Relaxed structures: amorphous SiO2/HfO2 with an oxide layer of 75% Ag and 25% Ba

Each slab has the added oxide between SiO2 below and HfO2 above. Learned potentials melted, quenched and relaxed it. DFT then relaxed only its middle, for up to 12 steps.

A slab (Ag6Ba2Hf24O101Si24), relaxed in r2SCAN:
157
Lattice="10.5 0 0 0 10.5 0 0 0 29" pbc="T T F"
O 7.79 6.24 5.347
O 10.41 6.859 5.338
O 4.939 6.402 5.399
O 6.233 4.165 5.572
O 9.533 4.225 5.678
O 2.525 7.428 5.722
O 0.733 9.463 5.709
O 2.498 0.951 5.887
Si 6.339 5.727 5.902
Si 9.263 5.832 5.93
O 10.414 1.648 5.994
O 7.831 2.153 5.969
O 5.089 1.95 6.131
Si 0.988 7.881 6.058
Si 1.001 0.464 6.335
Si 6.422 2.822 6.44
Si 9.294 2.764 6.403
Si 3.802 6.824 6.514
Si 3.625 1.691 6.799
O 2.949 3.075 7.286
O 3.467 5.588 7.548
O 6.349 5.993 7.509
O 4.55 7.909 7.479
O 9.305 6.053 7.554
O 0.857 7.606 7.66
O 0.977 0.293 7.941
O 1.061 4.887 7.897
O 3.947 0.714 8.032
O 9.174 3.035 8.027
O 6.599 3.22 8.027
O 7.126 8.416 7.984
Si 2.572 4.368 8.16
Si 5.906 7.375 8.214
Si 0.24 6.236 8.29
O 9.079 9.995 8.673
O 6.504 0.295 8.777
Si 7.905 3.385 9.004
Si 7.565 9.588 9.003
Si 4.958 0.514 9.236
Si 0.066 10.425 9.225
O 2.901 4.098 9.701
O 8.033 4.804 9.829
O 5.678 7.169 9.782
O 0.213 6.33 9.873
O 0.787 9.194 10.019
O 4.412 9.728 10.061
O 4.862 1.794 10.204
O 7.743 2.313 10.219
O 10.453 1.131 10.322
O 7.428 8.978 10.542
Si 6.41 7.775 11.073
Si 3.173 4.475 11.275
Si 8.094 5.211 11.418
Si 0.47 6.007 11.431
O 4.285 5.558 11.526
Si 1.06 8.917 11.59
Si 4.122 9.497 11.637
O 7.309 6.601 11.748
Si 4.637 1.876 11.804
Si 7.565 2.384 11.826
O 1.679 5.017 11.773
O 2.646 8.917 11.917
Si 10.344 1.151 11.971
O 9.606 5.354 11.981
O 3.602 3.07 12.062
O 0.571 7.475 12.112
O 5.334 8.483 12.096
O 7.599 3.941 12.292
O 4.103 0.442 12.374
O 8.752 1.429 12.405
O 6.146 1.908 12.436
O 0.136 10.041 12.355
O 0.777 2.104 12.79
Ag 8.686 9.116 13.178
Ag 3.959 6.305 13.447
Ag 1.956 1.124 14.398
Ba 0.105 3.716 14.946
O 7.632 8.453 14.94
O 2.7 4.451 14.975
O 0.33 8.814 14.979
O 3.43 7.317 15.266
Ag 5.584 7.873 15.256
O 3.208 10.328 15.632
Ag 3.877 2.887 15.814
O 10.213 6.18 15.784
Hf 2.044 8.701 15.835
Hf 9.271 7.944 15.924
O 0.195 1.447 16.137
Ba 7.135 0.448 16.39
Hf 3.03 5.637 16.466
O 4.818 5.184 17.145
O 5.035 1.694 17.18
O 1.755 7.173 17.26
O 9.273 9.519 17.33
O 5.188 9.417 17.382
O 9.191 4.217 17.454
O 1.619 4.564 17.525
Hf 3.636 0.312 17.587
O 1.745 9.648 17.643
O 8.772 7.091 17.72
Hf 10.388 5.777 17.847
Hf 0.026 0.702 17.891
O 8.514 1.503 18.156
O 2.369 1.736 18.214
Hf 5.293 5.415 19.023
O 6.467 6.976 18.996
Hf 8.834 3.204 19.089
O 3.775 7.148 19.124
Ag 5.423 2.329 19.221
Hf 1.784 3.357 19.171
Hf 1.954 8.215 19.162
Hf 8.962 8.512 19.161
Hf 5.379 8.58 19.172
O 0.123 2.144 19.298
O 0.198 7.225 19.345
O 6.983 4.288 19.574
O 7.171 9.548 19.615
O 0.051 9.745 19.644
O 3.581 9.78 19.555
O 3.572 4.378 19.67
O 0.044 4.572 19.651
O 1.834 3.213 21.291
O 5.332 3.212 21.291
O 8.833 3.212 21.292
O 1.831 8.463 21.292
O 5.333 8.463 21.294
O 8.833 8.463 21.294
O 1.834 0.488 21.487
O 5.335 0.487 21.487
O 8.832 0.486 21.491
O 1.836 5.738 21.484
O 5.332 5.737 21.488
O 8.834 5.736 21.491
Hf 0.085 4.624 21.775
Hf 3.584 4.623 21.776
Hf 7.082 4.624 21.776
Hf 0.083 9.873 21.779
Hf 3.583 9.875 21.776
Hf 7.083 9.873 21.781
Hf 1.835 1.96 22.874
Hf 5.334 1.958 22.874
Hf 8.833 1.959 22.876
Hf 1.835 7.208 22.874
Hf 5.333 7.208 22.877
Hf 8.834 7.208 22.877
O 0.084 3.25 23.245
O 3.583 3.252 23.247
O 7.079 3.25 23.247
O 0.083 8.498 23.249
O 3.579 8.502 23.246
O 0.084 0.811 23.301
O 3.585 0.811 23.301
O 7.082 0.811 23.305
O 0.086 6.058 23.3
O 3.584 6.061 23.303
O 7.082 6.062 23.301
O 7.083 8.501 23.252

A slab (Ag6Ba2Hf24O101Si24), relaxed in r2SCAN:
157
Lattice="10.5 0 0 0 10.5 0 0 0 29" pbc="T T F"
O 8.519 3.264 5.531
O 7.074 5.351 5.46
O 4.987 6.878 5.62
O 9.658 9.838 5.652
O 0.181 1.954 5.8
O 0.359 4.674 5.812
O 10.15 7.222 5.823
O 5.812 2.971 5.898
O 3.707 4.437 5.935
O 2.232 6.563 5.89
O 7.643 7.976 5.901
Si 7.146 3.866 6.129
Si 6.57 6.749 6.111
Si 9.993 3.36 6.223
Si 3.713 6.039 6.283
Si 9.18 8.419 6.327
Si 0.732 6.16 6.392
Si 0.029 0.477 6.451
O 3.584 1.677 6.543
Si 4.358 3.107 6.632
O 1.559 10.446 6.66
Si 2.772 0.63 7.502
O 6.54 6.491 7.699
O 9.819 3.483 7.834
O 7.267 3.893 7.753
O 9.779 0.637 7.896
O 3.912 6.239 7.887
O 9.44 8.628 7.947
O 0.684 6.24 8.022
O 3.672 9.899 8.103
O 4.418 3.445 8.202
O 2.139 1.494 8.73
Si 8.556 4.02 8.708
Si 5.299 6.483 8.711
O 8.817 5.601 9.031
Si 9.726 9.904 8.972
O 5.124 8.007 9.173
Si 3.725 8.779 9.306
Si 1.22 6.691 9.451
O 2.372 7.867 9.46
O 8.144 2.772 9.779
Si 4.637 3.922 9.781
O 5.169 5.459 9.9
O 1.693 5.287 10.041
O 0.558 10.388 9.964
O 5.654 0.965 10.144
O 8.564 9.868 10.085
Si 1.535 1.22 10.186
O 10.447 7.201 10.312
Si 9.053 6.286 10.514
Si 6.852 2.123 10.559
O 0.93 2.65 10.702
O 5.84 3.342 10.684
O 3.358 3.62 10.701
O 7.859 7.405 10.675
O 3.986 9.419 10.785
Si 1.809 4.013 11.01
Si 4.412 0.456 11.124
O 2.871 1.019 11.139
Si 8.182 8.849 11.31
O 9.076 5.214 11.652
O 7.377 1.603 12.013
O 6.912 9.479 12.071
O 9.368 8.689 12.397
O 1.487 4.563 12.468
O 5.022 0.531 12.645
Si 6.668 0.377 12.865
Ba 2.489 8.631 13.188
O 0.293 6.88 13.6
Ba 8.05 4.391 13.754
Si 1.149 5.439 13.809
Si 9.511 7.919 13.851
O 2.182 0.402 14.265
O 7.238 0.355 14.346
O 5.665 3.416 14.301
O 2.536 6.059 14.324
O 8.247 7.049 14.303
Ag 3.749 1.959 14.368
Ag 4.141 4.766 14.432
O 0.263 4.405 14.688
O 9.904 9.158 14.852
O 10.037 1.521 15.489
Ag 6.707 7.174 15.718
Hf 8.617 0.15 15.833
O 2.197 8.612 15.751
Hf 1.262 0.041 15.918
Ag 5.649 2.876 16.264
Hf 0.259 3.329 16.448
Ag 0.668 7.005 16.53
O 4.847 10.036 16.513
O 1.744 1.823 16.843
O 9.203 4.565 17.008
O 5.077 7.007 17.029
O 1.576 4.775 17.057
Hf 3.603 8.618 17.164
O 10.08 10.026 17.233
O 7.877 1.35 17.311
O 7.573 9.326 17.274
O 2.256 10.056 17.875
Hf 6.03 10.485 18.005
O 5.541 2.064 18.192
O 9.494 7.409 18.419
O 10.483 2.576 18.484
O 2.932 7.06 18.496
Hf 8.889 5.38 18.749
Hf 9.059 9.288 18.709
Hf 1.752 1.3 18.84
Hf 2.119 5.165 18.842
O 5.088 8.878 18.895
O 2.705 3.168 19
Hf 5.24 6.847 19.007
Hf 8.702 1.963 19.093
O 7.866 3.645 19.311
O 7.058 6.122 19.386
Ag 1.214 8.305 19.413
O 7.513 0.166 19.627
Hf 4.561 2.785 19.64
O 4.111 5.123 19.629
O 0.254 5.327 19.642
O 0.04 0.199 19.668
O 3.685 0.928 19.708
O 1.947 1.693 21.301
O 5.452 1.69 21.3
O 8.95 1.693 21.304
O 1.946 6.944 21.302
O 5.452 6.94 21.298
O 8.953 6.941 21.298
O 1.95 4.414 21.497
O 5.45 4.413 21.491
O 8.951 4.413 21.499
O 1.949 9.665 21.499
O 5.451 9.662 21.494
O 8.949 9.664 21.494
Hf 0.198 0.28 21.786
Hf 3.701 0.278 21.783
Hf 7.2 0.279 21.785
Hf 0.201 5.529 21.786
Hf 3.7 5.528 21.782
Hf 7.201 5.527 21.78
Hf 1.95 2.941 22.886
Hf 5.45 2.942 22.883
Hf 8.949 2.942 22.89
Hf 1.949 8.192 22.887
Hf 5.451 8.19 22.883
Hf 8.949 8.191 22.884
O 0.2 1.647 23.261
O 3.699 1.645 23.255
O 7.2 1.647 23.26
O 0.2 4.09 23.313
O 3.701 4.087 23.309
O 7.196 4.09 23.311
O 0.198 6.897 23.261
O 3.702 6.894 23.256
O 7.201 6.896 23.253
O 0.197 9.339 23.311
O 3.701 9.336 23.31
O 7.199 9.338 23.311

A slab (Ag6Ba2Hf24O101Si24), relaxed in r2SCAN:
157
Lattice="10.5 0 0 0 10.5 0 0 0 29" pbc="T T F"
O 1.726 0.815 5.385
O 8.563 4.352 5.439
O 8.873 7.211 5.519
O 9.904 9.843 5.506
O 4.494 1.259 5.584
O 7.326 1.817 5.709
O 9.898 2.016 5.744
O 2.766 3.223 5.766
Si 0.227 0.651 6.048
O 5.592 3.574 5.99
O 6.58 5.995 6.048
Si 2.967 1.622 6.077
Si 8.563 2.838 6.125
Si 8.208 5.837 6.095
Si 5.797 2.002 6.252
O 1.761 5.754 6.271
Si 9.53 8.482 6.334
Si 2.728 4.519 6.72
Si 5.654 4.928 6.856
O 0.451 7.987 6.888
O 4.114 5.325 6.981
Si 1.43 6.865 7.422
O 8.553 8.902 7.547
O 0.432 0.506 7.663
O 2.876 1.287 7.672
O 8.455 3.114 7.738
O 8.64 5.703 7.666
O 5.712 1.647 7.823
O 4.436 9.736 7.854
O 2.188 3.916 8.135
O 2.737 7.598 8.053
O 6.353 4.644 8.302
Si 7.969 4.474 8.512
Si 1.719 0.686 8.647
Si 5.348 0.328 8.678
O 0.811 6.047 8.674
Si 3.46 8.816 8.759
Si 8.082 9.222 9.045
O 6.681 10.021 8.965
O 2.258 9.797 9.286
Si 1.519 4.757 9.396
O 9.248 10.182 9.707
O 0.933 1.428 9.819
O 4.387 8.227 9.921
O 4.654 0.76 10.065
O 8.281 4.607 10.057
O 7.934 8.02 10.1
O 0.415 3.949 10.235
Si 10.103 0.75 10.508
O 2.659 5.143 10.505
O 9.263 2.033 10.979
Si 10.227 3.245 11.509
Si 4.532 8.171 11.526
Si 7.952 4.824 11.639
Ag 0.6 8.481 11.627
Si 4.319 0.667 11.664
Si 7.634 7.874 11.718
O 0.343 0.103 11.84
O 2.8 1.237 11.806
Si 2.336 5.953 11.902
O 0.823 6.436 11.934
O 6.033 7.815 11.918
O 3.429 7.133 12.03
O 6.612 4.13 12.058
O 8.141 6.373 12.081
O 4.179 9.615 12.14
Ag 4.408 3.654 12.44
O 9.295 4.208 12.399
O 5.356 1.491 12.538
O 0.763 2.577 12.581
Si 1.454 1.067 12.675
O 8.433 8.844 12.7
O 2.675 4.997 13.234
O 1.561 0.608 14.171
Ag 6.569 3.976 14.165
Ba 9.904 6.837 14.229
Ag 8.523 10.354 14.226
O 4.622 6.37 14.422
Ag 4.669 1.499 14.516
Si 3.056 5.973 14.57
O 1.913 7.066 14.673
Ag 2.882 9.393 14.94
Ba 0.282 2.798 15.368
O 8.899 1.185 15.832
O 9.265 4.95 15.825
O 3.19 5.082 16.002
O 6.405 4.71 16.079
O 3.765 1.42 16.305
Hf 5.2 6.244 16.339
O 4.155 8.092 16.464
Hf 8.132 4.741 17.355
O 6.859 6.631 17.58
Hf 8.325 1.302 17.684
O 6.985 2.857 17.748
O 1.657 2.972 17.706
O 7.147 10.218 17.724
O 1.711 6.602 17.905
O 9.461 3.181 17.987
Hf 2.73 4.767 18.004
O 2.227 10.002 17.986
Hf 3.172 1.45 18.055
Hf 3.133 8.142 18.109
O 4.312 6.082 18.307
O 4.062 3.387 18.657
O 9.305 5.672 18.79
O 9.958 0.942 18.922
O 10.046 8.48 18.931
O 4.772 0.983 19.148
O 4.766 8.454 19.218
Hf 0.402 2.855 19.324
Hf 5.877 2.86 19.381
Hf 0.289 6.708 19.379
Hf 6.052 6.714 19.385
Hf 0.719 9.944 19.415
Hf 6.162 9.985 19.363
O 1.536 4.692 19.747
O 6.698 4.757 19.799
O 7.199 1.295 19.919
O 1.799 1.37 19.873
O 1.924 8.25 19.953
O 7.188 8.264 19.964
O 0.606 3.021 21.528
O 5.856 3.021 21.535
O 0.604 6.522 21.53
O 5.853 6.524 21.535
O 0.603 10.021 21.529
O 5.852 10.022 21.535
O 3.135 3.022 21.728
O 8.383 3.023 21.732
O 3.132 6.522 21.729
O 8.381 6.525 21.733
O 3.131 10.022 21.729
O 8.38 10.023 21.732
Hf 2.02 1.272 22.012
Hf 7.27 1.273 22.02
Hf 2.022 4.77 22.013
Hf 7.271 4.773 22.019
Hf 2.019 8.272 22.013
Hf 7.268 8.273 22.022
Hf 4.606 3.021 23.119
Hf 9.858 3.022 23.116
Hf 4.604 6.521 23.119
Hf 9.857 6.522 23.116
Hf 4.603 10.021 23.119
Hf 9.857 10.022 23.116
O 0.652 1.273 23.484
O 3.459 1.273 23.542
O 5.901 1.271 23.492
O 8.711 1.273 23.545
O 0.652 4.77 23.484
O 3.46 4.772 23.543
O 5.901 4.771 23.489
O 8.713 4.775 23.544
O 0.652 8.273 23.487
O 3.459 8.272 23.541
O 5.9 8.272 23.494
O 8.712 8.274 23.545

A slab (Ag6Ba2Hf24O101Si24), relaxed in r2SCAN:
157
Lattice="10.5 0 0 0 10.5 0 0 0 29" pbc="T T F"
O 9.453 1.031 5.396
O 2.692 1.472 5.409
O 0.976 9.902 5.388
O 3.265 4.152 5.631
O 9.105 8.671 5.595
O 3.424 9.337 5.581
O 4.354 6.725 5.654
O 8.498 3.562 5.778
Si 9.963 10.041 5.908
O 0.69 3.065 6.027
Si 2.359 10.477 6.003
O 5.934 4.643 6.066
O 8.193 6.123 6.122
Si 9.647 2.476 6.191
Si 2.338 2.895 6.159
Si 4.397 5.188 6.269
Si 4.208 8.184 6.401
Si 7.524 4.675 6.506
Si 8.807 7.499 6.728
O 5.645 8.907 6.68
O 9.979 10.101 7.53
O 2.252 0.192 7.635
O 10.143 7.243 7.591
O 2.799 2.696 7.715
O 9.347 2.107 7.754
O 3.961 5.355 7.838
O 3.351 7.867 7.754
O 7.769 8.031 7.835
O 7.481 0.161 7.882
Si 6.704 9.219 7.865
O 7.533 4.379 8.092
Si 9.003 0.622 8.311
Si 2.952 1.328 8.58
Si 3.072 6.487 8.59
O 1.5 6.109 8.723
O 4.458 0.77 8.844
Si 0.112 6.814 9.079
O 5.922 9.159 9.288
Si 7.032 4.202 9.618
O 5.51 4.609 9.611
O 9.277 0.635 9.903
O 9.847 5.632 9.871
O 2.185 1.536 9.994
O 3.207 3.948 10
Si 4.984 10.245 10.011
O 3.725 6.525 10.093
O 0.145 8.096 10.074
O 7.194 2.674 10.175
Si 4.274 5.051 10.495
O 7.566 5.189 10.762
Si 2.42 2.884 10.867
O 3.902 9.429 10.941
O 5.684 0.69 11.087
O 1.119 3.655 11.322
Si 9.024 5.579 11.28
Si 9.355 0.659 11.521
Si 6.696 1.86 11.496
Si 10.228 8.156 11.667
O 9.018 7.075 11.89
O 9.708 9.667 12.018
O 3.382 2.465 12.14
O 4.472 4.894 12.086
O 7.92 1.059 12.164
O 10.314 1.752 12.241
O 9.459 4.417 12.325
Si 4.228 8.717 12.367
O 5.963 2.783 12.598
Si 0.146 3.345 12.582
O 0.927 7.746 12.61
O 5.662 8.165 12.602
Si 4.512 3.466 12.883
Ag 2.262 0.862 13.271
O 3.167 8.825 13.49
O 0.958 3.5 13.942
O 4.149 3.645 14.395
Hf 1.324 8.158 14.548
Ag 6.25 7.691 14.566
O 1.005 10.226 14.596
O 8.501 2.376 15.135
O 9.9 8.049 15.213
Ba 8.742 10.457 15.196
O 1.837 6.288 15.3
Hf 2.26 3.975 15.472
O 8.954 5.245 15.589
Ag 6.123 2.287 15.748
O 2.742 2.088 16.011
Ag 5.722 5.323 16.015
O 2.431 8.751 16.301
Hf 1.922 0.299 16.358
Hf 9.04 3.53 16.526
O 7.036 7.426 16.497
O 3.609 4.999 16.579
Hf 9.127 6.877 16.598
O 0.679 3.868 16.909
O 0.106 0.725 17.011
Hf 2.639 6.769 17.134
O 6.95 0.64 17.185
O 7.042 3.93 17.278
O 0.486 7.311 17.658
O 4.427 7.53 17.99
O 2.348 0.641 18.32
O 9.178 5.072 18.294
O 8.456 7.711 18.445
Hf 6.411 7.787 18.509
O 2.32 5.345 18.622
O 8.952 2.439 18.671
Ba 3.729 2.78 18.719
Hf 0.558 4.526 18.896
Hf 7.515 0.794 19.001
Hf 0.337 0.883 18.985
Hf 7.532 4.219 19.152
Ag 3.362 9.233 19.152
O 9.191 10.174 19.159
Hf 10.171 8.045 19.376
O 6.456 6.006 19.567
O 6.377 9.539 19.573
O 6.411 2.567 19.702
O 1.071 2.716 19.692
O 1.011 9.528 19.763
O 0.36 6.24 19.952
Ag 3.807 6.263 20.063
O 2.534 0.887 21.384
O 7.785 0.886 21.386
O 2.534 4.38 21.382
O 7.783 4.383 21.387
O 2.533 7.885 21.379
O 7.782 7.884 21.385
O 0.006 0.889 21.58
O 5.256 0.881 21.574
O 0.004 4.384 21.578
O 5.256 4.378 21.579
O 0.005 7.885 21.58
O 5.255 7.88 21.576
Hf 1.124 2.637 21.868
Hf 6.374 2.631 21.867
Hf 1.119 6.134 21.863
Hf 6.37 6.13 21.867
Hf 1.121 9.636 21.866
Hf 6.372 9.632 21.866
Hf 3.788 0.88 22.967
Hf 9.037 0.886 22.971
Hf 3.785 4.378 22.968
Hf 9.036 4.383 22.971
Hf 3.783 7.88 22.965
Hf 9.033 7.883 22.97
O 2.493 2.635 23.343
O 7.742 2.634 23.343
O 2.489 6.135 23.335
O 7.739 6.137 23.342
O 2.49 9.631 23.339
O 7.74 9.634 23.342
O 4.935 2.627 23.392
O 10.185 2.637 23.396
O 4.93 6.128 23.391
O 10.181 6.133 23.392
O 4.932 9.63 23.389
O 10.182 9.636 23.391

A slab (Ag6Ba2Hf24O101Si24), relaxed in r2SCAN:
157
Lattice="10.5 0 0 0 10.5 0 0 0 29" pbc="T T F"
O 9.097 1.572 5.395
O 8.231 4.339 5.483
O 7.171 6.848 5.485
O 8.261 9.441 5.54
O 0.413 10.182 5.784
Si 9.341 0.075 6.046
O 3.192 10.084 6.136
Si 8.939 3.014 6.186
O 5.529 4.785 6.155
Si 7.1 5.345 6.165
Si 7.196 8.347 6.172
O 5.653 8.899 6.19
O 5.599 0.946 6.369
O 2.897 3.779 6.608
O 10.487 3.394 6.697
Si 4.717 10.113 6.755
Si 1.708 10.411 6.767
O 1.726 1.472 7.206
O 7.702 2.66 7.21
Si 4.393 4.19 7.213
Si 1.526 3.075 7.271
Si 6.295 1.896 7.507
O 9.164 0.213 7.663
O 7.541 5.536 7.725
O 7.702 8.119 7.702
O 5.116 2.912 7.909
O 1.435 9.415 8.024
O 4.138 5.215 8.446
O 4.487 10.1 8.365
O 6.744 0.899 8.699
Si 7.386 6.855 8.668
O 1.603 3.578 8.805
Si 8.28 0.438 8.984
O 5.848 6.997 9.167
O 9.138 1.636 9.699
Si 1.484 9.325 9.661
Ag 8.665 3.992 9.812
Si 4.938 5.748 9.797
O 8.522 6.817 9.783
O 8.143 9.732 10.05
Si 4.365 10.245 9.963
O 0.957 7.873 10.12
O 0.625 0.043 10.319
O 2.969 9.474 10.286
Si 1.561 3.801 10.387
O 4.248 1.27 10.463
O 5.926 4.651 10.457
O 0.876 5.253 10.608
O 5.562 9.447 10.681
Si 10.28 1.313 10.843
O 0.579 2.686 11.019
O 3.013 3.571 11.007
O 3.957 6.303 10.951
Si 0.803 6.735 11.274
Si 7.061 9.48 11.267
Si 8.38 6.751 11.414
Si 3.899 2.342 11.68
O 7.934 5.266 11.723
O 7.609 2.851 11.778
O 7.442 8.013 11.89
Si 6.512 4.122 11.992
O 9.873 6.987 12.001
O 9.526 1.044 12.226
O 5.211 3.042 12.249
O 7.1 0.215 12.3
O 1.891 6.8 12.444
Si 3.517 6.617 12.516
Si 8.01 1.541 12.651
O 3.01 1.601 12.806
O 4.085 8.063 12.897
Ag 3.067 9.982 12.978
O 6.346 4.941 13.414
O 3.833 5.454 13.603
O 7.963 1.905 14.192
Ag 5.231 8.894 14.381
Ag 0.494 9.568 14.418
Si 5.182 5.076 14.57
O 8.914 9.571 14.724
Ba 2.777 2.539 15.277
Ba 8.13 7.024 15.332
O 5.022 3.678 15.353
O 5.536 6.398 15.445
Hf 7.949 0.539 15.61
Ag 2.848 8.883 15.635
O 6.128 10.188 15.626
O 9.364 0.969 16.977
O 9.313 5.451 17.039
O 1.598 1.065 17.176
O 4.295 1.435 17.201
Ag 0.246 3.197 17.213
O 6.871 1.459 17.285
O 1.537 5.136 17.299
O 1.563 8.393 17.301
O 4.32 8.444 17.266
O 9.576 8.36 17.33
O 4.235 4.921 17.437
O 6.75 4.904 17.389
O 6.868 8.252 17.354
Hf 5.454 3.237 17.612
Hf 5.443 6.604 17.676
Hf 5.466 10.196 17.652
Hf 0.233 6.647 17.808
Hf 0.222 10.096 17.753
Hf 8.174 4.914 18.82
Hf 2.817 1.451 18.851
Hf 8.174 1.482 18.9
O 9.191 3.164 18.875
Hf 2.794 4.857 18.876
Hf 2.939 8.411 18.932
Hf 8.141 8.368 18.921
O 4.033 3.109 19.051
O 4.008 6.708 19.128
O 3.98 10.189 19.077
O 9.27 10.18 19.163
O 1.579 3.112 19.345
O 6.698 3.108 19.303
O 6.741 6.641 19.331
O 9.31 6.643 19.273
O 6.721 10.138 19.262
O 1.511 6.704 19.383
O 1.461 10.104 19.353
O 2.634 1.394 21
O 7.886 1.401 21.007
O 2.636 4.897 21.001
O 7.886 4.891 21.007
O 2.636 8.395 21.005
O 7.885 8.396 21.006
O 0.107 1.395 21.196
O 5.358 1.397 21.196
O 0.108 4.897 21.198
O 5.358 4.895 21.2
O 0.107 8.396 21.199
O 5.359 8.395 21.201
Hf 1.223 3.146 21.482
Hf 6.476 3.146 21.492
Hf 1.224 6.647 21.488
Hf 6.473 6.645 21.49
Hf 1.223 10.146 21.486
Hf 6.473 10.147 21.487
Hf 3.886 1.394 22.585
Hf 9.139 1.395 22.59
Hf 3.886 4.893 22.588
Hf 9.139 4.894 22.591
Hf 3.888 8.394 22.589
Hf 9.138 8.395 22.59
O 2.592 3.146 22.955
O 5.034 3.143 23.014
O 7.843 3.149 22.97
O 10.287 3.144 23.011
O 2.592 6.646 22.963
O 5.034 6.644 23.014
O 7.843 6.647 22.962
O 10.285 6.645 23.014
O 2.593 10.15 22.96
O 5.034 10.145 23.011
O 7.843 10.149 22.96
O 10.285 10.146 23.014

A slab (Ag6Ba2Hf24O101Si24), relaxed in r2SCAN:
157
Lattice="10.5 0 0 0 10.5 0 0 0 29" pbc="T T F"
O 8.393 4.509 5.24
O 8.244 7.063 5.23
O 7.973 9.884 5.315
O 0.347 5.81 5.452
O 7.394 2.097 5.582
O 5.726 4.216 5.715
O 3.001 4.612 5.744
Si 9.213 5.822 5.767
O 9.852 1.128 5.918
Si 7.237 3.66 6.019
Si 8.248 0.815 6.091
Si 8.273 8.459 6.072
O 0.649 3.451 6.162
Si 1.443 4.853 6.255
O 4.195 2.248 6.351
Si 4.308 3.884 6.439
O 9.821 8.393 6.508
Si 0.405 1.994 6.799
O 1.873 1.411 7.049
O 1.326 9.439 7.319
Si 3.43 1.327 7.439
O 9.158 5.789 7.394
O 7.431 8.527 7.487
O 3.8 10.243 7.544
O 7.784 0.582 7.645
O 7.485 3.846 7.632
O 1.698 5.361 7.785
Si 0.031 8.687 7.911
O 4.382 4.26 8.043
O 3.086 7.684 8.106
O 10.147 2.132 8.194
Si 2.68 9.255 8.166
Si 8.338 4.94 8.49
Si 7.905 9.722 8.526
Si 1.965 6.646 8.725
O 0.535 7.417 8.781
O 3.798 1.893 8.911
O 9.495 9.501 8.855
Si 4.127 3.382 9.361
O 9.121 4.034 9.548
O 7.608 5.983 9.502
Si 9.743 2.57 9.7
O 6.896 9.645 9.743
O 2.409 9.809 9.689
Ag 5.099 7.108 9.798
O 2.681 3.833 9.889
O 2.366 6.356 10.259
O 5.335 3.502 10.392
O 8.847 1.447 10.46
O 0.372 2.903 10.808
Si 2.012 0.08 11.083
Si 1.922 3.131 11.125
O 0.404 0.051 11.229
Si 7.82 6.17 11.167
O 2.515 1.637 11.285
O 6.929 7.537 11.338
Si 6.992 9.181 11.325
Si 9.392 0.424 11.649
O 4.414 5.59 11.571
O 8.523 9.574 11.713
Si 5.45 4.318 11.831
O 6.945 4.96 11.847
Si 2.788 5.805 11.782
O 9.22 6.121 11.884
O 5.777 9.743 12.121
O 2.093 4.33 12.214
O 2.693 9.818 12.299
Ag 5.634 1.379 12.669
O 2.535 6.828 12.948
O 9.192 1.135 13.092
O 5.139 3.475 13.104
Ag 0.324 7.085 13.126
Ag 4.57 8.146 13.314
Ba 8.953 3.834 13.633
Si 2.709 10.419 13.838
O 4.146 0.438 14.226
O 1.492 0.915 14.224
O 7.132 0.492 14.626
Si 8.713 0.487 14.608
O 2.218 9.128 14.73
O 9.453 9.532 14.851
O 10.476 3.931 15.454
O 5.225 8.655 15.5
O 9.516 1.39 15.681
Ba 3.051 4.187 15.66
Hf 0.681 10.318 15.775
Hf 5.454 0.324 15.901
Ag 7.734 8.47 16.116
O 5.105 2.271 16.155
Ag 10.44 5.894 16.181
Hf 3.42 8.425 16.316
O 2.396 6.683 16.605
O 3.781 10.348 17.047
O 1.101 1.156 17.197
Hf 10.357 2.884 17.237
O 1.538 9.143 17.153
O 6.692 0.155 17.496
O 1.653 3.626 17.692
O 7.137 3.887 17.776
O 10.343 7.16 17.886
O 7.194 7.386 17.942
Hf 5.47 2.885 17.993
O 4.149 4.32 18.066
O 3.826 7.893 18.296
O 9.694 4.386 18.366
Hf 1.752 7.383 18.483
Hf 2.397 0.43 18.567
O 8.995 1.817 18.596
O 3.821 1.865 18.858
Hf 8.829 7.466 19.09
Hf 7.692 0.271 19.186
Hf 5.547 7.416 19.185
Hf 2.723 3.614 19.346
Hf 8.241 3.567 19.385
O 9.158 9.374 19.35
O 6.586 2.051 19.613
O 1.738 9.224 19.607
O 5.939 5.649 19.74
O 2.048 5.74 19.671
O 1.538 1.893 19.814
O 6.511 8.978 20.005
O 8.169 6.346 20.672
O 10.412 7.356 20.751
O 9.725 3.343 21.049
O 4.661 3.777 21.221
O 7.292 0.396 21.331
O 7.19 3.843 21.34
O 4.729 7.247 21.346
Hf 0.586 9.307 21.296
O 4.679 0.398 21.381
O 9.999 0.5 21.359
Hf 1.238 5.867 21.547
O 1.907 3.87 21.564
Hf 6.169 2.124 21.717
Hf 6.275 5.657 21.747
Hf 0.837 2.068 21.824
O 1.979 0.211 21.889
O 2.001 7.815 22.094
Hf 6.076 9.337 22.06
Hf 8.85 7.079 22.419
O 6.874 7.606 22.549
Hf 8.761 3.771 22.742
O 10.154 5.503 22.755
Hf 8.629 0.458 22.895
Hf 3.455 3.873 22.867
O 9.589 8.979 22.858
Hf 3.554 0.594 23.028
Hf 3.695 7.22 23.004
O 7.523 2.21 23.225
O 7.724 5.445 23.244
O 4.802 2.194 23.257
O 4.88 5.485 23.266
O 2.426 5.629 23.308
O 9.998 2.127 23.377
O 2.324 2.203 23.429
O 4.256 9.175 23.452
O 7.013 10.014 23.635
